Relaxed crystal structures

Rb2AsCl5 (I4mm), relaxed in r2SCAN+rVV10:
{"group": "I4mm", "cell": {"a": 7.392, "c": 8.756}, "sites": [["Rb", "4b", 0, 0.5, 0], ["As", "2a", 0, 0, 0.248], ["Cl", "2a", 0, 0, 0.9979], ["Cl", "8c", 0.2387, 0.2387, 0.2498]]}

RbHgCl2 (Cmmm), relaxed in r2SCAN+rVV10:
{"group": "Cmmm", "cell": {"a": 12.602, "b": 10.008, "c": 4.675}, "sites": [["Rb", "4f", 0.25, 0.25, 0.5], ["Hg", "4g", 0.0991, 0, 0], ["Cl", "4g", 0.2899, 0, 0], ["Cl", "4j", 0, 0.2017, 0.5]]}

Rb3As2Cl9 (P-3m1), relaxed in r2SCAN+rVV10:
{"group": "P-3m1", "cell": {"a": 7.144, "c": 8.751}, "sites": [["Rb", "1a", 0, 0, 0], ["Rb", "2d", "1/3", "2/3", 0.6772], ["As", "2d", "1/3", "2/3", 0.1915], ["Cl", "3e", 0.5, 0, 0], ["Cl", "6i", 0.1742, 0.3484, 0.3355]]}

Rb3Bi2Cl9 (P321), relaxed in r2SCAN:
{"group": "P321", "cell": {"a": 7.65, "c": 9.439}, "sites": [["Rb", "1a", 0, 0, 0], ["Rb", "2d", "1/3", "2/3", 0.6416], ["Bi", "2d", "1/3", "2/3", 0.1812], ["Cl", "3e", 0.4309, 0, 0], ["Cl", "6g", 0.2201, 0.345, 0.3323]]}

RbPaCl6 (F-43m), relaxed in r2SCAN:
{"group": "F-43m", "cell": {"a": 10.447}, "sites": [["Rb", "4c", 0.25, 0.25, 0.25], ["Pa", "4a", 0, 0, 0], ["Cl", "24f", 0.2443, 0, 0]]}

RbPaCl6 (R-3), relaxed in r2SCAN+rVV10:
{"group": "R-3", "cell": {"a": 9.561, "c": 8.939}, "sites": [["Rb", "3b", 0, 0, 0.5], ["Pa", "3a", 0, 0, 0], ["Cl", "18f", 0.1799, 0.2371, 0.1701]]}
